Relaxed point defects in HgZn3Se4 (P-43m)

Each is one defect in a periodic cell, named by the atoms that it adds and removes. Nearby atoms may have rearranged, and its site needn't be the most stable one. Unless it was free, the lattice is the bulk crystal's, which may come from another functional.

One Se vacancy (Hg6Se23Zn18, charge +2), relaxed in r2SCAN:
47
Lattice="-5.7917 -5.7917 5.7917 -5.7917 5.7917 5.7917 -5.7917 0 -11.5834" pbc="T T T"
Se -7.325 -1.522 -10.011
Se -7.349 1.476 -7.264
Zn -8.34 -2.553 -6.169
Zn -8.711 2.875 -5.756
Hg -5.76 0.009 -5.716
Se -7.344 -1.563 -4.25
Se -10.052 1.518 -4.264
Zn -8.686 0.024 -2.9
Zn -2.895 -0.011 -2.892
Zn -11.547 2.872 -2.925
Zn -5.763 2.865 -2.88
Zn -11.96 -2.559 -2.555
Se -10.04 -1.567 -1.565
Se -13.054 1.481 -1.554
Se -7.338 -4.255 -1.542
Se -15.794 -1.519 -1.535
Se -4.264 -1.539 -1.535
Se -7.314 1.52 -1.526
Se -10.084 4.225 -1.47
Zn -8.708 -2.925 0.026
Hg -11.484 0.017 0.023
Hg -5.801 -0.039 -0.028
Zn -8.648 2.869 0.04
Se -10.044 -4.277 1.545
Se -13.047 -1.557 1.483
Se -7.332 -1.531 1.506
Se -10.023 1.514 1.546
Se -4.297 1.532 1.488
Se -7.299 4.281 1.537
Zn -5.804 -2.896 2.846
Zn -2.948 0.056 2.846
Zn -8.661 -0.015 2.91
Zn -11.55 2.858 2.882
Zn -5.78 2.888 2.883
Zn -14.126 -0.369 3.239
Se -4.304 -1.482 4.225
Se -7.328 -4.214 4.266
Se -10.056 -1.52 4.26
Se -7.311 1.544 4.266
Hg -6.088 5.5 5.488
Zn -8.736 -2.888 5.802
Hg -11.576 -0.02 5.787
Hg -5.791 0.055 5.784
Zn -8.696 2.887 5.791
Se -7.352 -1.471 7.281
Se -10.09 1.546 7.292
Zn -8.733 0.062 8.635

One Se vacancy (Hg6Se23Zn18, charge -2), relaxed in r2SCAN:
47
Lattice="-5.7917 -5.7917 5.7917 -5.7917 5.7917 5.7917 -5.7917 0 -11.5834" pbc="T T T"
Se -7.223 -1.396 -10.15
Se -10 -1.76 -7.186
Se -7.493 1.454 -7.227
Se -10.252 4.45 -7.113
Hg -5.739 -0.114 -5.93
Zn -8.832 2.953 -5.819
Zn -8.503 -3.545 -5.385
Hg -11.152 -4.654 -4.645
Se -7.293 -1.57 -4.326
Se -10.116 1.489 -4.282
Zn -8.699 -0.054 -2.986
Zn -5.79 2.837 -2.951
Zn -11.609 2.983 -2.958
Zn -11.941 -2.931 -2.903
Zn -5.759 -2.861 -2.891
Zn -2.809 0.032 -2.864
Se -9.954 4.387 -1.755
Se -10.098 -1.694 -1.704
Se -7.294 -4.287 -1.596
Se -13.047 1.488 -1.616
Se -7.341 1.475 -1.558
Se -4.222 -1.526 -1.514
Zn -8.695 -2.956 -0.065
Hg -11.541 -0.103 -0.137
Zn -8.738 2.964 -0.122
Hg -5.772 -0.004 0.018
Se -13.064 -1.589 1.445
Se -10.078 1.525 1.437
Se -10.046 -4.336 1.483
Se -7.349 -1.555 1.497
Se -7.321 4.233 1.497
Se -4.284 1.497 1.597
Zn -14.293 0.489 2.184
Zn -2.935 -0.198 2.933
Zn -8.707 0.01 2.853
Zn -5.859 -2.935 2.976
Zn -5.741 2.972 2.99
Se -10.073 -1.565 4.226
Se -7.314 1.497 4.268
Se -7.217 -4.385 4.391
Zn -8.687 -2.993 5.747
Hg -5.743 -0.125 5.717
Hg -11.579 -0.01 5.78
Zn -8.604 2.924 5.862
Se -7.49 -1.446 7.287
Se -10.095 1.558 7.306
Zn -8.843 -0.022 8.775

One Se vacancy (Hg6Se23Zn18, charge +1, atomic moments summing to 0.5 μB), relaxed in r2SCAN:
47
Lattice="-5.7917 -5.7917 5.7917 -5.7917 5.7917 5.7917 -5.7917 0 -11.5834" pbc="T T T"
Se -7.238 -1.444 -10.131
Se -7.384 1.448 -7.283
Zn -8.434 -2.638 -6.156
Zn -8.765 2.91 -5.838
Hg -5.761 0.017 -5.737
Hg -11.197 -5.353 -5.38
Se -7.362 -1.587 -4.287
Se -10.06 1.529 -4.277
Zn -11.629 2.891 -2.979
Zn -8.719 -0.01 -2.931
Zn -5.782 2.84 -2.9
Zn -2.84 -0.039 -2.841
Zn -11.965 -2.653 -2.653
Se -7.357 -4.289 -1.569
Se -10.078 -1.608 -1.594
Se -13.091 1.457 -1.591
Se -4.291 -1.547 -1.542
Se -7.325 1.476 -1.543
Se -10.116 4.199 -1.492
Se -15.926 -1.431 -1.439
Zn -8.719 -2.941 0.008
Hg -11.521 0.01 -0.015
Hg -5.765 -0.01 0.012
Zn -8.656 2.857 0.005
Se -13.06 -1.583 1.456
Se -7.334 -1.548 1.484
Se -10.038 1.497 1.517
Se -4.293 1.563 1.526
Se -7.307 4.267 1.505
Se -10.025 -4.309 1.557
Zn -2.923 -0.03 2.785
Zn -5.874 -2.955 2.882
Zn -8.677 -0.041 2.891
Zn -11.566 2.849 2.865
Zn -5.795 2.944 2.943
Zn -14.196 -0.375 3.172
Se -10.081 -1.539 4.245
Se -4.333 -1.501 4.201
Se -7.251 -4.335 4.343
Se -7.331 1.519 4.252
Zn -8.711 -2.95 5.725
Hg -11.55 0.007 5.8
Hg -5.791 0.047 5.786
Zn -8.65 2.937 5.779
Se -7.388 -1.49 7.249
Se -10.067 1.572 7.293
Zn -8.806 -0.027 8.656

One Se vacancy (Hg6Se23Zn18, charge -1, atomic moments summing to 0.5 μB), relaxed in r2SCAN:
47
Lattice="-5.7917 -5.7917 5.7917 -5.7917 5.7917 5.7917 -5.7917 0 -11.5834" pbc="T T T"
Se -7.5 1.463 -7.26
Zn -8.621 -3.005 -5.968
Zn -8.884 2.947 -5.882
Hg -5.835 0.024 -5.813
Hg -10.361 -4.448 -4.555
Se -7.372 -1.599 -4.341
Se -10.099 1.498 -4.295
Zn -11.677 2.953 -3.08
Zn -11.843 -3.012 -2.906
Zn -8.744 -0.059 -2.949
Zn -5.816 2.835 -2.942
Zn -2.81 0.026 -2.812
Se -13.058 1.472 -1.69
Se -7.331 -4.298 -1.568
Se -10.135 -1.646 -1.632
Se -4.29 -1.543 -1.554
Se -7.351 1.466 -1.559
Se -10.112 4.251 -1.568
Hg -11.566 -0.005 -0.108
Zn -8.744 -2.926 -0.04
Hg -5.767 -0.013 0.023
Zn -8.687 2.886 -0.031
Se -1.39 -1.341 1.34
Se -13.093 -1.579 1.417
Se -10.046 -4.324 1.519
Se -7.358 -1.563 1.488
Se -10.076 1.495 1.479
Se -4.293 1.536 1.541
Se -7.331 4.258 1.503
Zn -2.895 -0.123 2.794
Zn -11.594 2.888 2.842
Zn -5.916 -3.006 2.932
Zn -8.694 -0.017 2.888
Zn -14.281 -0.228 3.007
Zn -5.75 2.968 2.97
Se -10.087 -1.573 4.22
Se -4.306 -1.589 4.223
Se -7.334 1.52 4.257
Se -7.171 -4.434 4.419
Se -4.471 4.457 4.425
Zn -8.666 -3.019 5.685
Hg -5.822 -0.058 5.77
Hg -11.524 -0.031 5.821
Zn -8.624 2.971 5.833
Se -7.431 -1.543 7.271
Se -10.067 1.557 7.3
Zn -8.828 -0.095 8.71

One interstitial Se atom (Hg6Se25Zn18, charge -2), loosely relaxed in r2SCAN:
49
Lattice="-5.7917 -5.7917 5.7917 -5.7917 5.7917 5.7917 -5.7917 0 -11.5834" pbc="T T T"
Se -10.014 -1.584 -7.287
Se -7.395 1.471 -7.307
Hg -5.781 -0.072 -5.838
Zn -8.736 2.778 -5.781
Zn -8.58 -2.977 -5.708
Hg -11.528 -0.153 -5.735
Se -10.163 1.52 -4.266
Se -10.346 -4.152 -4.193
Se -7.402 -1.227 -4.17
Zn -11.612 3.007 -2.997
Zn -2.914 -0.027 -2.886
Zn -5.799 2.783 -2.851
Zn -11.8 -2.84 -2.849
Zn -8.74 0.198 -2.802
Se -13.156 1.599 -1.879
Se -4.302 -1.574 -1.571
Se -10.005 4.3 -1.566
Se -10.06 -1.552 -1.522
Se -15.813 -1.49 -1.51
Se -7.28 1.532 -1.382
Se -7.425 -4.139 -1.264
Hg -11.503 -0.119 -0.11
Hg -5.788 -0.125 -0.003
Zn -8.577 3.01 0.056
Zn -8.74 -2.834 0.222
Se -12.927 1.318 1.333
Se -1.564 -1.411 1.442
Se -4.345 1.52 1.536
Se -10.096 -4.325 1.569
Se -13.169 -1.896 1.584
Se -9.708 1.6 1.593
Se -7.212 4.359 1.585
Se -7.293 -1.486 1.659
Zn -14.413 0.072 2.806
Zn -11.657 2.804 2.784
Zn -5.79 -2.907 2.942
Zn -2.954 -0.004 2.874
Zn -8.55 0.103 3.011
Zn -5.788 2.928 2.968
Se -10.067 -1.498 4.234
Se -7.382 -4.25 4.256
Se -7.211 1.562 4.435
Hg -5.765 -5.723 5.733
Hg -11.593 0.04 5.698
Zn -8.787 -2.917 5.774
Zn -8.71 2.941 5.801
Se -7.456 -1.523 7.273
Se -10.14 1.58 7.256
Zn -8.762 0.065 8.568

One interstitial Se atom (Hg6Se25Zn18, charge -1, atomic moments summing to 0.7 μB), loosely relaxed in r2SCAN:
49
Lattice="-5.7917 -5.7917 5.7917 -5.7917 5.7917 5.7917 -5.7917 0 -11.5834" pbc="T T T"
Se -10.02 -1.575 -7.302
Se -7.387 1.478 -7.31
Hg -11.52 -0.093 -5.757
Hg -5.77 -0.038 -5.839
Zn -8.714 2.827 -5.808
Zn -8.638 -2.933 -5.729
Se -10.118 1.556 -4.278
Se -10.356 -4.154 -4.2
Se -7.394 -1.247 -4.185
Zn -11.602 2.983 -2.987
Zn -5.878 -2.945 -2.919
Zn -2.903 -0.031 -2.89
Zn -5.785 2.811 -2.872
Zn -11.788 -2.822 -2.836
Zn -8.758 0.162 -2.814
Se -13.101 1.537 -1.807
Se -4.286 -1.576 -1.556
Se -10.018 4.286 -1.559
Se -15.821 -1.495 -1.53
Se -10.065 -1.541 -1.511
Se -7.291 1.541 -1.44
Se -7.411 -4.159 -1.22
Hg -11.513 -0.064 -0.075
Hg -5.779 -0.079 -0.023
Zn -8.61 2.958 0.025
Zn -8.742 -2.82 0.222
Se -12.997 1.393 1.411
Se -13.113 -1.778 1.532
Se -1.563 -1.454 1.464
Se -4.318 1.522 1.521
Se -10.086 -4.321 1.571
Se -7.274 -1.478 1.626
Se -9.793 1.534 1.551
Se -7.259 4.296 1.573
Zn -5.795 -2.911 2.928
Zn -2.943 -0.004 2.868
Zn -14.481 0.126 2.893
Zn -5.784 2.9 2.947
Zn -8.578 0.049 2.983
Se -7.361 -4.267 4.249
Se -10.067 -1.51 4.243
Se -7.247 1.542 4.382
Hg -5.778 -5.761 5.742
Zn -8.75 -2.923 5.764
Hg -11.587 -0.004 5.754
Zn -8.705 2.905 5.806
Se -7.413 -1.516 7.254
Se -10.116 1.558 7.286
Zn -8.729 0.034 8.573

One interstitial Hg atom (Hg7Se24Zn18, charge +2), loosely relaxed in r2SCAN:
49
Lattice="-5.7917 -5.7917 5.7917 -5.7917 5.7917 5.7917 -5.7917 0 -11.5834" pbc="T T T"
Se -7.42 1.509 -7.286
Zn -8.893 -2.768 -5.767
Hg -5.832 0.069 -5.794
Zn -8.847 2.803 -5.79
Se -7.34 -1.52 -4.337
Se -10.163 -4.247 -4.249
Se -10.147 1.466 -4.228
Zn -8.616 0.032 -2.978
Zn -11.807 -2.943 -2.936
Zn -2.912 -0.009 -2.891
Zn -11.53 2.981 -2.944
Zn -5.948 -2.811 -2.828
Se -9.963 -1.712 -1.705
Se -13.329 1.727 -1.685
Se -7.316 -4.338 -1.544
Se -4.307 -1.521 -1.546
Se -7.309 1.542 -1.525
Se -10.123 4.264 -1.444
Zn -8.61 -2.997 0.013
Hg -13.048 0.026 0.021
Hg -10.195 0.003 -0.004
Hg -5.775 -0.009 0.009
Hg -0.1 -0.01 -0.007
Zn -8.578 3.021 -0.007
Se -10.052 -4.279 1.507
Se -7.359 -1.496 1.505
Se -4.31 1.531 1.531
Se -1.577 -1.511 1.561
Se -7.268 4.323 1.551
Se -13.291 -1.704 1.717
Se -9.936 1.729 1.701
Zn -5.885 -2.898 2.902
Zn -2.985 -0.006 2.902
Zn -5.806 2.89 2.907
Zn -11.461 -2.95 2.956
Zn -14.648 0.032 2.994
Zn -8.602 0.017 3.007
Se -7.372 -4.269 4.274
Se -10.029 -1.517 4.269
Se -4.413 -1.472 4.253
Se -7.314 1.584 4.332
Se -4.319 4.286 4.296
Zn -8.723 -2.928 5.806
Hg -11.554 -0.03 5.768
Hg -5.902 -0.019 5.825
Zn -8.736 2.932 5.804
Se -7.434 -1.498 7.332
Se -10.166 1.587 7.271
Zn -8.878 0.018 8.596

One interstitial Hg atom (Hg7Se24Zn18, charge +1, atomic moments summing to 0.7 μB), relaxed in r2SCAN:
49
Lattice="-5.7917 -5.7917 5.7917 -5.7917 5.7917 5.7917 -5.7917 0 -11.5834" pbc="T T T"
Se -7.422 1.526 -7.284
Zn -8.885 -2.77 -5.767
Hg -5.831 0.083 -5.795
Zn -8.867 2.793 -5.772
Se -10.166 -4.252 -4.257
Se -7.32 -1.518 -4.348
Se -10.172 1.447 -4.205
Zn -8.618 0.018 -2.967
Zn -11.755 -2.919 -2.901
Zn -5.902 -2.84 -2.867
Zn -2.913 -0.006 -2.889
Zn -11.58 2.948 -2.903
Se -9.867 -1.776 -1.757
Se -13.429 1.774 -1.733
Se -7.304 -4.347 -1.564
Se -4.311 -1.505 -1.532
Se -7.311 1.538 -1.515
Se -10.146 4.265 -1.438
Zn -8.6 -2.991 0.004
Hg -12.959 0.013 0.019
Hg -10.28 0.02 -0.018
Hg -5.797 -0.005 0.012
Hg -0.074 -0.007 -0.008
Zn -8.591 3.023 -0.003
Se -10.049 -4.266 1.507
Se -7.355 -1.505 1.517
Se -4.316 1.532 1.536
Se -7.255 4.345 1.539
Se -1.57 -1.495 1.55
Se -13.385 -1.768 1.766
Se -9.84 1.785 1.758
Zn -11.51 -2.93 2.921
Zn -5.872 -2.891 2.902
Zn -2.978 -0.002 2.904
Zn -5.815 2.899 2.906
Zn -14.648 0.019 2.979
Zn -8.603 0.024 2.999
Se -7.364 -4.265 4.273
Se -10.026 -1.534 4.25
Se -4.42 -1.452 4.264
Se -7.302 1.582 4.346
Se -4.319 4.273 4.289
Hg -11.541 -0.027 5.734
Zn -8.727 -2.932 5.807
Hg -5.914 -0.025 5.848
Zn -8.73 2.94 5.805
Se -10.173 1.586 7.255
Se -7.436 -1.517 7.35
Zn -8.88 0.021 8.601

Hg in place of one Se atom (Hg7Se23Zn18, charge -2), loosely relaxed in r2SCAN:
48
Lattice="-5.7917 -5.7917 5.7917 -5.7917 5.7917 5.7917 -5.7917 0 -11.5834" pbc="T T T"
Se -7.123 -1.278 -10.19
Se -7.524 1.496 -7.203
Zn -8.91 -3.339 -6.091
Hg -5.906 -0.045 -5.779
Zn -8.841 2.985 -5.792
Hg -11.533 -0.067 -5.74
Hg -11.282 -4.517 -5.622
Se -7.404 -1.659 -4.317
Se -10.046 1.513 -4.24
Hg -9.518 -4.11 -3.592
Zn -11.954 -3.303 -3.17
Zn -2.918 -0.063 -2.969
Zn -11.561 3.017 -3.022
Zn -5.835 -2.871 -2.857
Zn -8.695 -0.104 -2.891
Zn -5.77 2.825 -2.936
Zn -14.511 -0.028 -2.795
Se -12.931 1.507 -1.668
Se -10.146 -1.627 -1.604
Se -4.244 -1.525 -1.506
Se -7.315 1.478 -1.55
Se -10.021 4.254 -1.469
Se -16 -1.336 -1.366
Zn -8.723 -2.893 -0.06
Hg -11.49 -0.002 -0.035
Hg -5.735 0.037 0.017
Zn -8.673 2.843 -0.001
Se -10.066 -4.313 1.464
Se -13.036 -1.569 1.506
Se -7.389 -1.439 1.469
Se -4.267 1.585 1.534
Se -7.277 4.206 1.526
Se -10.063 1.559 1.57
Zn -2.876 -0.04 2.821
Zn -5.907 -2.826 2.85
Zn -8.684 0.062 2.94
Zn -5.723 2.953 3.018
Zn -14.077 -0.206 3.222
Se -7.445 -4.245 4.133
Se -10.11 -1.498 4.227
Se -4.299 -1.496 4.167
Se -7.286 1.538 4.333
Se -12.863 1.494 4.53
Zn -8.741 -2.888 5.702
Zn -8.545 3.021 5.884
Hg -11.338 -0.033 6.06
Se -7.46 -1.487 7.279
Se -9.955 1.669 7.433

Hg in place of one Se atom (Hg7Se23Zn18, charge -4), loosely relaxed in r2SCAN:
48
Lattice="-5.7917 -5.7917 5.7917 -5.7917 5.7917 5.7917 -5.7917 0 -11.5834" pbc="T T T"
Se -7.4 1.455 -7.318
Zn -8.755 -2.916 -5.962
Zn -8.759 2.825 -5.884
Hg -5.621 0.122 -5.832
Hg -11.533 -0.083 -5.747
Se -7.209 -1.364 -4.342
Se -10.068 1.513 -4.26
Hg -9.698 -3.664 -3.846
Zn -11.694 2.83 -2.953
Zn -11.768 -2.864 -2.867
Zn -5.91 -2.824 -2.871
Zn -8.684 -0.035 -2.892
Zn -5.731 2.826 -2.937
Zn -2.735 -0.01 -2.848
Se -7.566 -4.293 -1.785
Se -13.112 1.455 -1.573
Se -4.253 -1.533 -1.542
Se -7.289 1.503 -1.51
Se -10.134 4.058 -1.467
Se -10.161 -1.33 -1.395
Zn -8.7 -2.854 -0.142
Hg -5.769 -0.049 0.016
Zn -8.685 2.829 0.057
Hg -11.668 0.133 0.192
Hg -16.708 0.124 0.553
Se -4.242 1.536 1.444
Se -9.875 -4.247 1.546
Se -13.092 -1.693 1.478
Se -7.339 -1.54 1.51
Se -7.272 4.246 1.468
Se -10.054 1.571 1.68
Zn -14.923 -0.329 2.529
Zn -2.864 -0.023 2.761
Zn -5.819 2.848 2.833
Zn -8.712 -0.056 2.941
Zn -5.856 -2.931 2.952
Se -4.294 -1.434 4.125
Se -4.35 4.18 4.208
Se -10.068 -1.586 4.273
Se -7.312 1.478 4.276
Se -7.122 -4.42 4.417
Hg -11.631 0.286 5.623
Zn -8.606 -2.958 5.675
Zn -8.696 2.875 5.802
Se -7.303 4.258 7.212
Se -7.445 -1.469 7.285
Se -10.044 1.597 7.399
Zn -8.799 -0.034 8.719

Hg in place of one Se atom (Hg7Se23Zn18, charge +1, atomic moments summing to 0.6 μB), relaxed in r2SCAN:
48
Lattice="-5.7917 -5.7917 5.7917 -5.7917 5.7917 5.7917 -5.7917 0 -11.5834" pbc="T T T"
Se -7.419 1.47 -7.301
Zn -8.379 -2.666 -6.087
Hg -5.719 0.079 -5.829
Zn -8.795 2.932 -5.843
Hg -11.699 -5.453 -5.475
Se -7.252 -1.508 -4.305
Se -10.06 1.518 -4.285
Hg -9.659 -4.13 -4.115
Zn -8.701 -0.021 -2.955
Zn -11.583 2.89 -2.959
Zn -2.887 -0.053 -2.907
Zn -5.776 2.834 -2.908
Zn -11.926 -2.746 -2.763
Se -10.068 -1.632 -1.633
Se -13.053 1.457 -1.587
Se -7.332 1.482 -1.562
Se -7.249 -4.283 -1.501
Se -4.282 -1.542 -1.539
Se -10.06 4.248 -1.546
Zn -8.674 -2.923 -0.01
Hg -11.511 -0.03 -0.03
Hg -5.775 0.007 -0.006
Zn -8.665 2.862 -0.019
Se -13.049 -1.602 1.444
Se -10.018 -4.278 1.519
Se -1.57 -1.552 1.536
Se -7.326 -1.518 1.484
Se -10.037 1.49 1.491
Se -4.303 1.546 1.541
Se -7.319 4.235 1.511
Zn -5.851 -2.918 2.865
Zn -8.681 -0.03 2.892
Zn -2.98 -0.046 2.853
Zn -11.541 2.855 2.858
Zn -5.784 2.944 2.959
Zn -14.138 -0.275 3.115
Se -7.371 -4.263 4.224
Se -10.095 -1.531 4.237
Se -4.333 -1.544 4.279
Se -7.328 1.513 4.253
Se -4.402 4.394 4.392
Zn -8.755 -2.932 5.741
Hg -5.824 0.029 5.809
Zn -8.688 2.886 5.763
Hg -11.52 -0.033 5.872
Se -7.432 -1.486 7.269
Se -10.063 1.562 7.328
Zn -8.816 -0.021 8.72

Hg in place of one Se atom (Hg7Se23Zn18, charge -1, atomic moments summing to 0.5 μB), loosely relaxed in r2SCAN:
48
Lattice="-5.7917 -5.7917 5.7917 -5.7917 5.7917 5.7917 -5.7917 0 -11.5834" pbc="T T T"
Se -7.074 -1.279 -10.239
Se -7.443 1.495 -7.222
Hg -10.655 -4.762 -6.218
Zn -8.791 -2.982 -6.033
Hg -5.867 -0.079 -5.805
Hg -11.525 -0.001 -5.801
Zn -8.776 2.913 -5.758
Se -7.47 -1.674 -4.31
Se -10.07 1.518 -4.231
Hg -10.024 -4.27 -3.558
Zn -11.607 3.013 -3.015
Zn -8.736 -0.064 -2.897
Zn -2.886 -0.045 -2.902
Zn -5.773 2.809 -2.9
Zn -5.853 -2.892 -2.843
Zn -11.86 -2.76 -2.725
Se -13.01 1.539 -1.641
Se -4.263 -1.542 -1.508
Se -7.325 1.459 -1.534
Se -7.23 -4.305 -1.378
Se -10.129 -1.476 -1.436
Se -10.052 4.158 -1.425
Zn -8.745 -2.926 0.008
Hg -5.746 0 0.018
Hg -11.615 0.119 0.075
Zn -8.657 2.807 0.054
Se -10.088 -4.355 1.501
Se -13.043 -1.594 1.523
Se -7.378 -1.49 1.493
Se -4.266 1.558 1.518
Se -7.281 4.242 1.518
Se -10.062 1.545 1.627
Zn -2.802 -0.016 2.748
Zn -5.897 -2.851 2.891
Zn -5.791 2.888 2.945
Zn -8.689 -0.005 2.955
Zn -14.258 -0.234 3.123
Se -4.279 -1.411 4.12
Se -7.344 -4.308 4.248
Se -10.085 -1.551 4.266
Se -7.33 1.531 4.315
Se -4.322 4.281 4.31
Zn -8.684 -2.929 5.745
Hg -11.417 0.015 5.926
Zn -8.556 3.021 5.893
Se -7.378 -1.475 7.261
Se -10.003 1.635 7.395
Zn -8.713 -0.032 8.712

Hg in place of one Se atom (Hg7Se23Zn18, charge -3, atomic moments summing to 0.6 μB), loosely relaxed in r2SCAN:
48
Lattice="-5.7917 -5.7917 5.7917 -5.7917 5.7917 5.7917 -5.7917 0 -11.5834" pbc="T T T"
Se -7.146 -1.354 -10.178
Se -7.444 1.5 -7.256
Zn -9.01 -3.283 -6.09
Zn -8.781 2.931 -5.823
Hg -11.511 -0.074 -5.72
Hg -5.85 -0.002 -5.709
Hg -11.226 -4.793 -5.542
Se -7.369 -1.601 -4.306
Se -10.036 1.513 -4.239
Hg -9.459 -3.898 -3.623
Zn -11.885 -3.246 -3.233
Zn -11.588 2.955 -2.974
Zn -8.691 -0.096 -2.876
Zn -2.883 -0.048 -2.944
Zn -5.766 2.833 -2.946
Zn -5.86 -2.846 -2.826
Zn -14.526 -0.036 -2.802
Se -12.999 1.496 -1.627
Se -10.147 -1.544 -1.537
Se -4.239 -1.517 -1.499
Se -7.307 1.495 -1.535
Se -10.055 4.183 -1.435
Se -7.157 -4.306 -1.326
Zn -8.698 -2.846 -0.068
Hg -11.488 0.044 0.023
Hg -5.733 0.043 0.014
Zn -8.681 2.825 0.033
Se -9.988 -4.263 1.496
Se -13.04 -1.603 1.49
Se -7.369 -1.426 1.482
Se -4.235 1.576 1.511
Se -7.269 4.199 1.536
Se -10.055 1.584 1.643
Zn -2.833 -0.031 2.825
Zn -5.91 -2.841 2.854
Zn -14.326 -0.219 3.037
Zn -8.682 0.049 2.959
Zn -5.717 2.907 2.987
Se -4.316 -1.468 4.134
Se -7.407 -4.255 4.163
Se -10.119 -1.495 4.232
Se -7.277 1.522 4.332
Se -4.394 4.375 4.386
Zn -8.726 -2.879 5.675
Zn -8.571 2.986 5.866
Hg -11.422 0.021 5.987
Se -7.468 -1.475 7.255
Se -9.982 1.647 7.418

Zn in place of one Se atom (Hg6Se23Zn19, charge +4), relaxed in r2SCAN:
48
Lattice="-5.7917 -5.7917 5.7917 -5.7917 5.7917 5.7917 -5.7917 0 -11.5834" pbc="T T T"
Se -7.341 -1.526 -10.029
Se -7.456 1.462 -7.323
Zn -8.367 -2.529 -6.294
Hg -5.562 0.277 -6.067
Zn -8.779 2.871 -5.793
Se -7.301 -1.538 -4.345
Se -10.114 1.516 -4.326
Se -4.288 1.456 -4.203
Zn -11.578 2.869 -2.987
Zn -2.878 -0.037 -2.87
Zn -8.734 0.146 -2.941
Zn -5.804 2.821 -2.875
Zn -8.555 -2.777 -2.767
Zn -12.097 -2.542 -2.581
Se -13.093 1.473 -1.63
Se -7.318 -4.35 -1.513
Se -10.148 -1.543 -1.526
Se -4.258 -1.526 -1.508
Se -7.325 1.488 -1.523
Se -10.114 4.145 -1.474
Hg -5.792 -0.036 -0.012
Zn -8.647 2.829 0.021
Zn -8.736 -2.929 0.184
Hg -11.82 0.272 0.242
Se -13.064 -1.633 1.453
Se -7.319 -1.524 1.507
Se -9.977 1.454 1.527
Se -4.337 1.551 1.47
Se -7.354 4.236 1.536
Zn -5.835 -2.921 2.844
Zn -3.02 0.014 2.759
Zn -8.635 -0.051 2.938
Zn -11.382 2.85 2.879
Zn -5.812 2.866 2.901
Zn -14.112 -0.52 3.259
Se -7.337 -4.234 4.246
Se -10.068 -1.568 4.203
Se -4.353 -1.48 4.18
Se -7.333 1.528 4.26
Hg -6.098 5.493 5.484
Zn -8.752 -2.941 5.762
Hg -5.836 0.012 5.753
Zn -8.675 2.882 5.772
Hg -11.33 -0.293 6.034
Se -7.414 -1.477 7.23
Se -10.092 1.575 7.28
Zn -8.786 0.028 8.603
Se -10.031 -1.526 10.027

Zn in place of one Se atom (Hg6Se23Zn19, charge -2), loosely relaxed in r2SCAN:
48
Lattice="-5.7917 -5.7917 5.7917 -5.7917 5.7917 5.7917 -5.7917 0 -11.5834" pbc="T T T"
Se -7.13 -1.29 -10.18
Se -7.506 1.484 -7.183
Zn -8.866 -3.36 -6.052
Hg -5.891 -0.08 -5.768
Zn -8.821 2.998 -5.78
Hg -11.539 -0.099 -5.732
Hg -11.261 -4.512 -5.507
Se -7.417 -1.675 -4.295
Se -10.05 1.51 -4.247
Zn -9.553 -3.98 -3.737
Zn -11.852 -3.338 -3.083
Zn -2.904 -0.04 -2.956
Zn -11.561 3.014 -3.006
Zn -5.825 -2.884 -2.859
Zn -8.692 -0.091 -2.896
Zn -5.789 2.859 -2.943
Zn -14.512 -0.046 -2.813
Se -12.931 1.482 -1.673
Se -10.124 -1.658 -1.629
Se -7.317 1.487 -1.55
Se -4.241 -1.526 -1.514
Se -10.022 4.268 -1.485
Se -15.998 -1.329 -1.354
Se -7.128 -4.288 -1.315
Zn -8.713 -2.894 -0.048
Hg -11.512 -0.061 -0.041
Hg -5.74 0.032 0.012
Zn -8.679 2.86 -0.004
Se -10.076 -4.303 1.475
Se -13.082 -1.529 1.535
Se -7.372 -1.459 1.485
Se -10.071 1.538 1.544
Se -4.265 1.578 1.538
Se -7.28 4.218 1.527
Zn -2.875 -0.044 2.838
Zn -5.874 -2.849 2.863
Zn -8.682 0.062 2.934
Zn -5.722 2.96 3.017
Zn -14.294 -0.006 3.068
Se -7.383 -4.271 4.182
Se -10.095 -1.507 4.234
Se -4.273 -1.525 4.186
Se -7.276 1.528 4.333
Zn -8.711 -2.892 5.715
Zn -8.547 3.01 5.876
Hg -11.395 -0.009 5.995
Se -7.419 -1.532 7.32
Se -9.958 1.638 7.406

Zn in place of one Se atom (Hg6Se23Zn19, charge -4), loosely relaxed in r2SCAN:
48
Lattice="-5.7917 -5.7917 5.7917 -5.7917 5.7917 5.7917 -5.7917 0 -11.5834" pbc="T T T"
Se -7.39 1.495 -7.369
Zn -9.054 -3.193 -5.92
Zn -8.758 2.859 -5.902
Hg -11.552 -0.086 -5.757
Hg -5.788 0.059 -5.802
Hg -10.887 -5.099 -5.13
Se -7.288 -1.476 -4.304
Se -10.059 1.495 -4.272
Zn -9.361 -3.685 -3.593
Zn -11.662 -3.161 -3.246
Zn -5.76 2.834 -2.974
Zn -11.683 2.853 -2.963
Zn -8.686 -0.056 -2.88
Zn -2.797 0.006 -2.882
Zn -5.849 -2.801 -2.844
Se -7.403 -4.26 -1.624
Se -13.128 1.473 -1.589
Se -10.133 -1.453 -1.481
Se -4.228 -1.519 -1.509
Se -7.3 1.514 -1.524
Se -10.139 4.095 -1.464
Zn -8.681 -2.831 -0.088
Hg -5.769 -0.009 0.006
Zn -8.711 2.836 0.034
Hg -11.609 0.058 0.051
Se -9.942 -4.269 1.502
Se -13.088 -1.668 1.457
Se -7.342 -1.495 1.518
Se -4.244 1.537 1.477
Se -7.29 4.222 1.494
Se -10.08 1.557 1.633
Zn -14.949 -0.306 2.482
Zn -2.834 -0.07 2.783
Zn -5.875 -2.925 2.915
Zn -8.713 -0.005 2.933
Zn -5.759 2.883 2.904
Se -4.305 -1.475 4.132
Se -10.103 -1.551 4.243
Se -7.212 -4.38 4.345
Se -7.311 1.495 4.281
Se -4.413 4.284 4.322
Zn -8.658 -2.936 5.667
Hg -11.623 0.154 5.742
Zn -8.637 2.907 5.853
Se -7.21 4.331 7.172
Se -7.446 -1.502 7.264
Se -10.047 1.562 7.364
Zn -8.783 -0.082 8.749
